Relaxed structures from a DFT study of Sc substituting for Al at the Σ5 (210)[001] symmetric tilt grain boundary in L12 Al3Sc

They can include metastable forms and reference structures, such as a clean host or a free molecule. Learned potentials proposed many of the starting structures, and made any amorphous part.

A bicrystal and its third vector (Al125Sc43), relaxed in r2SCAN:
168
Lattice="12.2598 0 0 0 9.1379 -0.0052 -0.0001 -0.0151 26.4156" pbc="T T T"
Al 2.043 1.537 0.21
Al 6.13 1.536 0.21
Al 10.215 1.536 0.21
Sc 0 8.473 0.865
Sc 4.086 8.473 0.865
Sc 8.173 8.473 0.863
Al 2.043 4.011 1.261
Al 6.129 4.007 1.259
Al 10.216 4.007 1.259
Al -0.001 2.271 1.924
Al 4.086 2.271 1.924
Al 8.173 2.269 1.923
Al 2.043 6.922 2.253
Al 6.13 6.927 2.254
Al 10.215 6.927 2.254
Al 2.043 0.461 2.859
Al 6.13 0.462 2.856
Al 10.215 0.462 2.856
Sc -0.001 5.027 2.965
Sc 4.086 5.027 2.965
Sc 8.173 5.028 2.964
Al 0.001 7.795 3.826
Al 4.085 7.795 3.826
Al 8.173 7.795 3.825
Al 2.043 3.201 3.875
Al 6.13 3.202 3.878
Al 10.216 3.202 3.878
Sc 0 1.389 4.739
Sc 4.086 1.389 4.739
Sc 8.173 1.389 4.738
Al 2.043 5.925 4.816
Al 6.13 5.928 4.808
Al 10.216 5.928 4.808
Al 2.043 8.685 5.641
Al 6.131 8.69 5.641
Al 10.214 8.69 5.641
Al 0.003 4.121 5.697
Al 4.082 4.121 5.697
Al 8.173 4.118 5.7
Al 2.043 2.297 6.592
Al 6.14 2.284 6.586
Al 10.205 2.284 6.586
Sc -0.001 6.861 6.596
Sc 4.087 6.861 6.596
Sc 8.173 6.863 6.597
Al 4.09 0.452 7.492
Al 8.173 0.464 7.494
Al 12.255 0.452 7.492
Al 2.043 5.012 7.595
Al 6.134 5.042 7.555
Al 10.211 5.042 7.555
Sc 4.141 3.164 8.418
Sc 12.204 3.164 8.418
Al 2.043 7.783 8.396
Al 6.128 7.788 8.388
Al 10.217 7.788 8.388
Sc 8.173 3.199 8.467
Al 2.043 1.356 9.271
Al 6.143 1.372 9.33
Al 10.203 1.372 9.33
Al 0.017 5.909 9.396
Al 4.069 5.909 9.396
Al 8.173 5.932 9.369
Sc 4.09 8.703 10.235
Sc 8.173 8.697 10.227
Sc 12.255 8.703 10.235
Sc 2.043 4.002 10.442
Al 6.108 4.131 10.352
Al 10.238 4.131 10.352
Al 6.137 6.813 10.94
Al 10.209 6.813 10.94
Al 2.043 6.798 10.965
Al 4.141 2.303 11.341
Al 8.173 2.311 11.28
Al 12.205 2.303 11.341
Al 2.043 0.614 11.932
Al 6.14 0.574 11.959
Al 10.205 0.574 11.959
Sc 8.173 5.26 12.332
Sc 4.153 5.347 12.429
Sc 12.193 5.349 12.43
Al 6.18 3.038 13.026
Al 10.166 3.039 13.026
Al 2.043 3.018 13.079
Al 2.042 7.629 13.431
Al 6.147 7.593 13.425
Al 10.198 7.594 13.425
Sc 4.094 0.606 14.118
Sc 12.251 0.608 14.117
Sc 8.172 0.654 14.1
Al 6.15 5.126 14.505
Al 10.195 5.126 14.505
Al 2.043 5.155 14.485
Al 4.096 6.861 15.153
Al 8.173 6.862 15.166
Al 12.249 6.861 15.153
Al 2.043 2.186 15.488
Al 6.129 2.197 15.479
Al 10.216 2.197 15.479
Al 2.042 8.657 16.086
Al 6.136 8.66 16.089
Al 10.209 8.661 16.089
Sc 0.001 4.103 16.184
Sc 4.084 4.103 16.184
Sc 8.172 4.09 16.2
Al 4.09 1.331 17.056
Al 8.172 1.324 17.056
Al 12.255 1.331 17.056
Al 2.043 5.92 17.112
Al 6.132 5.921 17.114
Al 10.213 5.921 17.115
Al 2.043 3.199 18.03
Al 6.127 3.196 18.035
Al 10.218 3.196 18.035
Sc 4.088 7.738 17.965
Sc 8.172 7.736 17.981
Sc 12.257 7.738 17.965
Al 2.043 0.437 18.866
Al 6.129 0.437 18.869
Al 10.216 0.437 18.869
Al 0.002 5.006 18.925
Al 4.084 5.006 18.925
Al 8.172 5.006 18.928
Sc 0.001 2.265 19.821
Sc 4.084 2.265 19.821
Sc 8.172 2.265 19.823
Al 2.043 6.833 19.821
Al 6.127 6.834 19.825
Al 10.218 6.834 19.825
Al -0.001 8.66 20.718
Al 4.086 8.66 20.718
Al 8.172 8.662 20.722
Al 2.043 4.093 20.777
Al 6.128 4.092 20.777
Al 10.217 4.092 20.777
Al 2.043 1.335 21.609
Al 6.128 1.334 21.61
Al 10.217 1.334 21.61
Sc 0 5.931 21.677
Sc 4.085 5.931 21.677
Sc 8.172 5.932 21.676
Al 2.043 7.746 22.537
Al 6.129 7.745 22.538
Al 10.216 7.745 22.538
Al 0 3.2 22.59
Al 4.085 3.2 22.59
Al 8.172 3.201 22.591
Sc 0 0.432 23.45
Sc 4.085 0.432 23.45
Sc 8.172 0.432 23.452
Al 2.043 5.004 23.558
Al 6.128 5.005 23.558
Al 10.217 5.005 23.558
Al 2.043 2.332 24.164
Al 6.128 2.331 24.164
Al 10.217 2.331 24.164
Al 0 6.812 24.491
Al 4.085 6.812 24.491
Al 8.172 6.812 24.493
Al 2.043 8.549 25.153
Al 6.127 8.549 25.153
Al 10.218 8.549 25.153
Sc 0 3.882 25.545
Sc 4.086 3.882 25.545
Sc 8.172 3.886 25.544
Al 2.043 6.078 26.204
Al 6.128 6.077 26.207
Al 10.217 6.077 26.207

A bicrystal and its third vector (Al41Sc15), relaxed in r2SCAN:
56
Lattice="4.0866 0 0 0 9.1379 -0.0116 0 -0.0335 26.5306" pbc="T T T"
Al 2.043 1.525 0.195
Sc 0 8.448 0.84
Al 2.043 4.001 1.25
Al 0 2.259 1.909
Al 2.043 6.909 2.244
Al 2.043 0.447 2.836
Sc 0 5.014 2.963
Al 0 7.783 3.818
Al 2.043 3.188 3.864
Sc 0 1.38 4.72
Al 2.043 5.916 4.814
Al 2.043 8.677 5.636
Al 0 4.115 5.697
Al 2.043 2.269 6.563
Sc 0 6.856 6.599
Al 0 0.437 7.489
Al 2.043 5.023 7.622
Sc 0 3.138 8.401
Al 2.043 7.768 8.412
Al 2.043 1.352 9.292
Al 0 5.893 9.452
Sc 0 8.722 10.242
Sc 2.043 4.012 10.513
Al 2.043 6.849 10.99
Al 0 2.284 11.463
Al 2.043 0.595 11.991
Sc 0 5.473 12.552
Al 2.043 2.998 13.177
Al 2.043 7.605 13.511
Sc 0 0.558 14.21
Al 2.043 5.131 14.597
Al 0 6.84 15.263
Al 2.043 2.148 15.577
Al 2.043 8.623 16.183
Sc 0 4.067 16.275
Al 0 1.29 17.151
Al 2.043 5.883 17.217
Al 2.043 3.16 18.123
Sc 0 7.702 18.074
Al 2.043 0.399 18.963
Al 0 4.966 19.019
Sc 0 2.226 19.916
Al 2.043 6.794 19.922
Al 0 8.621 20.821
Al 2.043 4.052 20.876
Al 2.043 1.296 21.709
Sc 0 5.889 21.772
Al 2.043 7.702 22.637
Al 0 3.16 22.69
Sc 0 0.39 23.55
Al 2.043 4.961 23.66
Al 2.043 2.289 24.264
Al 0 6.765 24.589
Al 2.043 8.503 25.248
Sc 0 3.839 25.647
Al 2.043 6.03 26.305
